Relaxed structures: Bi3Y on amorphous HfO2

The learned potential PET-MAD made the oxide and the electrode by melting and quenching. DFT then relaxed the atoms toward forces of 0.1 eV/Å.

A periodic stack of oxide and electrode (Bi26Hf42O84Y9), relaxed in r2SCAN:
161
Lattice="10.5 0 0 0 10.5 0 0 0 26.6169" pbc="T T T"
O 9.657 0.486 0.04
O 6.895 1.212 0.008
O 3.854 3.908 0.061
Hf 2.895 2.109 0.26
O 1.532 6.141 0.316
Hf 6.367 3.133 0.64
O 8.326 3.733 0.6
Hf 5.768 7.221 0.606
Hf 5.401 0.048 0.664
O 1.332 8.726 0.88
O 4.198 8.868 0.867
O 3.927 6.465 1.038
O 6.862 9.052 1.027
O 9.682 5.776 1.109
O 9.424 8.531 1.333
O 4.7 1.913 1.456
Hf 10.363 3.887 1.534
O 2.095 0.737 1.558
Hf 0.069 10.296 1.686
O 1.966 3.321 1.808
O 7.247 6.497 1.85
Hf 3.505 4.784 2.037
Hf 0.401 7.136 1.985
O 5.46 4.314 2.195
O 10.264 1.947 2.293
O 7.08 2.476 2.602
O 5.419 10.467 2.716
Hf 7.835 8.419 2.792
O 8.713 10.4 2.787
O 0.754 5.246 3.063
O 2.235 7.729 3.115
Hf 3.91 9.095 3.093
O 5.492 7.941 3.318
Hf 1.916 1.759 3.376
Hf 7.079 4.813 3.389
Hf 5.354 1.907 3.578
O 9.492 7.447 3.622
Hf 8.691 1.673 3.722
O 8.945 3.938 3.681
O 0.867 10.385 3.696
O 3.541 3.019 3.806
O 3.651 5.582 3.82
O 3.52 0.523 4.183
O 7.236 6.344 4.593
O 0.707 2.625 4.687
O 5.867 3.845 4.694
O 6.871 1.191 4.809
O 7.521 8.893 4.753
Hf 0.214 4.494 4.887
Hf 2.549 6.931 4.979
O 3.724 8.618 5.14
O 9.318 0.783 5.442
Hf 4.042 4.264 5.488
Hf 5.774 7.679 5.513
O 0.79 7.802 5.54
O 2.002 5.006 5.622
Hf 0.394 9.809 5.591
Hf 8.885 7.283 5.691
O 4.426 6.245 6.039
Hf 3.825 0.143 6.19
Hf 7.617 10.335 6.192
O 4.194 2.143 6.352
O 9.712 5.543 6.352
O 5.622 9.692 6.397
O 9.277 9.071 6.61
O 1.938 10.336 6.609
O 7.215 7.393 6.867
Bi 7.301 3.561 8.079
Bi 1.163 2.521 8.298
Y 4.489 2.518 8.544
Y 9.949 5.143 8.643
Bi 2.756 5.005 8.933
Bi 7.713 0.618 9.217
Bi 7.454 7.469 9.517
Bi 3.377 10.492 10.027
Bi 0.007 0.862 10.703
Bi 10.241 7.681 10.737
Y 6.852 4.547 10.917
Bi 6.117 9.966 11.534
Bi 4.709 2.243 11.854
Bi 9.834 3.982 11.862
Y 2.371 5.507 12.119
Bi 5.489 6.89 12.389
Bi 9.08 9.799 13.473
Bi 1.633 8.403 13.566
Y 8.675 6.705 13.663
Bi 2.572 2.965 13.889
Y 7.519 2.104 14.213
Bi 5.282 4.478 14.397
Bi 1.03 5.726 15.098
Bi 5.78 10.28 15.261
Y 4.495 7.465 15.53
Bi 2.156 10.245 15.972
Bi 9.046 10.393 16.495
Bi 7.95 7.097 16.747
Bi 9.067 3.173 16.81
Bi 4.641 1.778 17.269
Bi 2.961 5.544 17.489
Y 6.223 4.663 17.567
Bi 3.035 8.473 18.299
Y 6.162 9.425 18.402
Bi 7.219 1.93 18.95
O 6.582 5.299 19.607
O 2.582 1.321 19.803
O 10.076 7.268 19.836
Hf 8.208 6.638 19.994
O 7.215 8.371 20.101
O 5.301 10.289 20.425
Hf 1.184 2.506 20.507
O 1.645 4.429 20.549
O 9.858 2.075 20.908
Hf 0.753 6.283 21.102
Hf 3.975 1.103 21.17
O 4.397 3.254 21.19
O 9.418 5.353 21.215
Hf 6.102 4.407 21.334
Hf 6.719 9.469 21.714
O 8.747 10.168 21.7
O 2.828 6.393 21.767
O 7.184 6.126 21.983
O 2.881 9.985 22.145
O 2.117 2.336 22.247
O 7.557 3.414 22.192
Hf 8.598 1.605 22.344
Hf 2.94 4.361 22.309
O 0.82 7.987 22.382
O 6.624 0.868 22.504
O 5.154 8.263 22.654
Hf 3.009 8.072 22.914
O 0.775 5.09 22.972
O 4.902 5.067 22.956
Hf 8.905 4.813 23.086
Hf 9.877 9.178 23.111
O 7.854 8.395 23.167
O 4.312 1.333 23.279
O 0.352 0.438 23.558
O 9.532 2.977 23.696
Hf 6.478 7.102 23.777
Hf 2.595 0.54 23.926
O 2.877 4.173 24.345
O 8.339 0.752 24.414
O 7.293 5.276 24.353
Hf 6.013 1.119 24.466
O 2.272 6.849 24.557
O 2.813 9.214 24.702
O 9.683 5.659 24.871
Hf 4.82 4.731 25.008
Hf 1.166 5.217 25.012
O 9.698 8.776 24.999
Hf 10.163 1.705 25.127
O 5.926 3.041 25.13
O 4.898 6.867 25.218
O 6.189 9.754 25.223
O 1.657 1.519 25.417
O 4.155 0.901 25.773
O 7.409 7.465 25.776
Hf 8.181 9.563 25.955
O 0.381 3.516 26.209
Hf 8.232 5.646 26.305
Hf 2.704 7.779 26.367
O 6.194 5.17 26.584

A periodic stack of oxide and electrode (Bi26Hf42O84Y9), relaxed in r2SCAN:
161
Lattice="10.5 0 0 0 10.5 0 0 0 26.5406" pbc="T T T"
O 5.955 3.781 0.145
O 1.181 9.114 0.07
O 5.258 9.415 0.144
Hf 1.384 4.201 0.212
Hf 1.496 0.602 0.266
O 9.872 7.305 0.355
O 9.774 0.537 0.505
O 7.317 5.788 0.475
O 7.905 9.042 0.497
O 3.72 7.313 0.553
Hf 5.226 5.702 0.701
Hf 8.401 4.056 0.906
O 6.045 1.376 1.139
Hf 4.295 2.829 1.129
Hf 1.401 7.368 1.164
Hf 8.193 7.297 1.519
O 2.376 3.136 1.733
O 10.307 3.259 1.687
O 1.291 5.493 1.938
Hf 4.557 8.666 2.033
O 6.024 7.183 2.162
O 1.155 0.586 2.275
O 2.587 8.845 2.273
O 4.824 4.657 2.359
Hf 9.756 1.339 2.488
O 7.998 2.772 2.494
O 8.714 5.422 2.505
O 0.109 8.069 2.736
O 4.577 2.26 3.041
O 8.124 0.262 3.126
Hf 6.414 1.462 3.142
O 5.31 10.119 3.093
Hf 1.295 3.96 3.4
O 8.132 7.954 3.455
Hf 1.401 9.559 3.783
O 4.338 7.904 4.018
O 10.181 2.627 4.13
Hf 8.543 4.11 4.236
O 2.75 5.208 4.237
Hf 4.394 3.891 4.342
Hf 6.366 6.952 4.319
Hf 9.891 7.012 4.359
O 10.257 0.142 4.462
O 6.583 3.244 4.516
O 2.579 2.795 4.561
O 10.445 5.078 4.557
O 2.838 0.036 4.812
O 1.495 7.77 4.859
Hf 8.218 9.671 4.926
O 7.944 5.872 4.97
O 6.237 0.693 5.087
O 5.066 5.689 5.208
Hf 4.744 9.715 5.204
Hf 3.193 6.806 5.402
O 6.544 8.587 5.415
O 9.42 8.326 5.704
Hf 10.018 1.659 5.975
O 8.563 3.14 6.139
Hf 2.944 1.689 6.247
O 4.652 2.812 6.156
O 8.306 0.626 6.356
Hf 6.737 2.152 6.382
O 4.114 8.262 6.522
O 1.093 2.666 6.686
O 4.325 0.287 6.895
Bi 0.863 10.083 7.858
Bi 2.019 6.573 8.243
Y 4.041 9.261 8.445
Y 0.828 3.767 8.509
Bi 6.33 1.492 9.309
Bi 6.983 8.233 9.386
Bi 6.475 4.981 9.518
Bi 9.58 1.428 9.681
Bi 2.804 1.594 9.66
Y 10.391 8.193 10.021
Bi 3.236 5.013 10.511
Bi 9.561 5.221 10.64
Bi 2.546 9.222 11.768
Y 0.983 2.972 12.137
Y 7.371 1.035 12.162
Bi 6.167 8.602 12.226
Bi 7.134 4.203 12.36
Bi 9.887 9.632 12.811
Bi 4.11 2.685 12.946
Bi 1.878 6.442 13.021
Y 9.261 6.441 13.584
Y 4.908 6.108 13.765
Y 4.447 10.359 14.067
Bi 9.815 3.519 15.115
Bi 7.102 0.859 15.809
Bi 2.624 2.107 15.78
Bi 6.898 8.008 15.792
Bi 10.134 8.717 15.798
Bi 3.005 8.456 15.931
Bi 6.701 4.189 15.953
Bi 3.364 5.07 16.341
Bi 0.276 5.78 16.717
Bi 4.55 0.305 17.392
Bi 7.448 6.092 18.15
Y 4.289 7.257 18.589
O 2.305 7.561 19.502
O 2.033 0.413 19.843
O 3.935 5.413 19.943
O 9.759 8.678 20.121
O 4.714 2.154 20.153
O 0.039 5.549 20.236
Hf 1.36 9.138 20.394
Hf 1.999 5.795 20.596
O 5.277 7.636 20.65
O 1.851 3.45 20.84
Hf 5.693 5.477 20.837
Hf 2.972 1.761 20.914
O 6.805 3.739 20.938
O 8.389 1.357 20.966
O 6.598 10.106 21.126
Hf 6.36 1.67 21.251
Hf 9.602 6.89 21.322
Hf 8.802 9.948 21.404
O 7.735 5.915 21.755
O 1.025 7.45 21.788
O 2.922 9.256 21.797
Hf 4.987 9.182 21.873
O 0.285 9.994 22.08
O 4.618 0.829 22.352
Hf 8.281 3.928 22.383
O 8.257 8.263 22.388
O 2.492 5.261 22.462
O 5.185 5.726 22.732
Hf 1.168 3.646 22.797
O 2.29 1.931 22.93
O 10.014 5.316 22.95
O 7.12 2.356 23.05
O 9.853 2.732 23.24
Hf 6.95 6.837 23.546
Hf 1.575 9.059 23.47
O 5.642 8.512 23.635
O 7.445 4.712 24.027
O 4.492 3.381 24.148
O 2.905 7.375 24.13
Hf 3.804 1.385 24.245
Hf 3.555 5.35 24.209
O 0.112 8.035 24.319
O 3.21 9.921 24.511
O 1.8 4.217 24.573
O 0.537 0.07 24.758
Hf 6.395 3.135 24.796
O 8.39 10.484 24.837
O 5.715 1.14 24.933
Hf 10.113 6.143 24.903
O 8.334 7.153 24.87
Hf 9.678 1.635 24.958
O 5.287 6.428 25.175
Hf 4.29 8.271 25.254
Hf 9.673 9.138 25.809
O 0.806 2.309 25.941
O 8.043 2.412 25.955
O 1.372 6.193 25.993
O 9.793 4.537 26.064
Hf 6.846 0.192 26.322
O 3.338 1.464 26.336
O 3.556 4.591 26.436

A periodic stack of oxide and electrode (Bi26Hf42O84Y9), relaxed in r2SCAN:
161
Lattice="10.5 0 0 0 10.5 0 0 0 26.831" pbc="T T T"
Hf 8.736 4.687 -0.002
Hf 8.706 9.547 0.13
O 2.287 0.347 0.332
Hf 6.086 6.86 0.43
O 10.186 8.225 0.515
O 4.81 0.232 0.698
O 2.53 2.998 0.836
O 2.438 5.572 0.813
O 7.503 0.815 0.917
O 10.481 5.223 1.078
O 2.113 8.095 1.141
O 7.136 8.654 1.081
O 7.761 6.022 1.322
O 4.626 8.192 1.399
O 0.303 2.319 1.488
O 5.054 2.587 1.669
O 8.354 3.583 1.756
O 5.061 5.751 1.843
Hf 3.23 1.093 2.044
O 9.551 10.166 2
Hf 1.244 4.091 2.139
Hf 8.984 1.677 2.248
Hf 6.273 10.091 2.246
Hf 3.368 6.857 2.296
Hf 0.413 8.65 2.463
O 1.836 10.215 2.789
Hf 4.998 4.034 3.011
O 3.046 4.703 3.246
Hf 8.498 5.491 3.18
O 4.507 10.469 3.238
O 7.266 1.118 3.3
O 1.525 6.811 3.29
O 9.467 7.299 3.326
O 2.502 2.093 3.691
O 10.091 4.198 3.702
O 6.551 5.005 3.864
O 6.681 9.221 4.001
O 9.796 1.396 4.202
O 3.894 7.525 4.189
O 0.126 9.291 4.489
Hf 1.448 0.315 4.681
O 5.024 2.911 4.707
Hf 7.932 0.39 5.021
Hf 4.771 9.251 4.952
Hf 2.25 6.219 5.092
O 8.157 6.212 5.186
Hf 9.559 7.737 5.41
Hf 10.198 3.084 5.485
Hf 3.097 3.161 5.523
O 3.017 10.017 5.517
O 1.431 4.414 5.55
O 4.033 5.232 5.671
Hf 6.07 5.881 5.727
O 8.003 2.252 5.817
O 1.242 1.929 5.956
O 0.82 7.125 6.037
O 6.083 0.276 6.072
O 8.531 9.322 6.212
O 5.704 7.824 6.275
Hf 5.996 2.377 6.591
O 4.058 2.45 7.045
O 6.285 4.429 7.05
Y 6.867 9.135 7.687
Bi 8.968 6.622 8.459
Bi 9.758 3.616 8.565
Bi 7.481 1.605 9.308
Y 6.519 4.723 9.272
Bi 3.647 6.091 9.669
Bi 4.32 9.067 9.864
Bi 0.969 9.677 9.876
Bi 4.519 2.515 10.526
Bi 7.512 8.237 10.717
Y 0.625 6.572 10.772
Bi 2.73 4.528 12.274
Y 2.966 10.451 12.256
Bi 6.557 4.247 12.464
Bi 9.723 4.224 12.467
Y 5.05 7.201 12.574
Bi 10.252 9.155 12.668
Bi 6.013 10.281 13.359
Y 8.68 1.52 13.929
Bi 1.478 1.899 14.246
Y 4.557 2.703 14.172
Bi 2.252 8.047 14.226
Bi 9.03 6.599 14.629
Y 1.442 5.062 15.134
Bi 5.391 5.694 15.62
Bi 6.046 9.391 16.303
Bi 9.139 9.697 16.404
Bi 5.979 2.068 16.83
Bi 9.089 2.418 16.888
Bi 2.659 9.385 17.04
Bi 2.79 2.131 17.069
Bi 8.019 5.466 17.237
Bi 3.278 6.228 17.701
Y 0.179 7.339 17.66
Bi 0.832 4.281 18.162
O 0.357 7.69 19.817
O 3.289 9.164 20.1
O 1.446 1.065 20.248
Hf 1.353 9.433 20.309
O 4.912 0.983 20.441
O 3.561 3.812 20.545
O 9.792 3.39 20.638
O 6.742 8.78 20.691
Hf 3.143 1.944 20.948
O 8.639 6.042 20.914
O 6.743 3.8 20.951
O 4.939 6.601 21.067
O 10.049 10.142 21.105
O 8.152 1.284 21.267
Hf 4.828 9.525 21.254
Hf 10.317 1.702 21.422
Hf 6.819 6.895 21.414
Hf 6.265 2.005 21.638
Hf 0.054 6.779 21.639
Hf 3.606 5.305 21.745
Hf 8.444 4.171 21.876
Hf 8.258 9.807 22.029
O 1.453 8.352 22.116
O 1.628 5.501 22.224
O 3.062 0.244 22.332
O 1.709 2.619 22.479
O 6.205 0.054 22.607
O 4.467 2.343 22.622
O 9.382 7.99 22.699
O 4.326 8.615 23.032
O 9.708 2.765 23.139
O 7.129 5.6 23.101
O 6.961 8.097 23.107
O 9.774 5.396 23.168
O 7.134 2.951 23.432
O 4.349 4.876 23.497
O 8.841 0.239 23.621
Hf 2.46 9.222 23.649
Hf 0.794 4.092 23.733
Hf 3.288 1.586 24.039
Hf 8.433 6.921 24.244
Hf 5.991 9.392 24.396
O 1.566 0.428 24.534
Hf 6.025 4.464 24.531
Hf 8.527 1.881 24.671
O 4.058 10.343 24.906
O 2.046 2.885 25.064
O 1.733 5.346 25.155
O 6.745 0.648 25.267
O 7.941 8.58 25.342
O 4.612 2.748 25.416
O 2.195 8.158 25.391
O 9.975 3.32 25.585
O 7.265 5.803 25.63
O 9.754 6.276 25.658
O 5.193 8.167 25.808
O 7.296 3.235 26.027
O 4.913 5.304 26.126
O 9.643 0.752 26.157
Hf 3.189 4.315 26.173
Hf 0.946 1.625 26.354
Hf 1.014 6.773 26.552
Hf 5.95 1.82 26.727
Hf 3.56 9.161 26.713
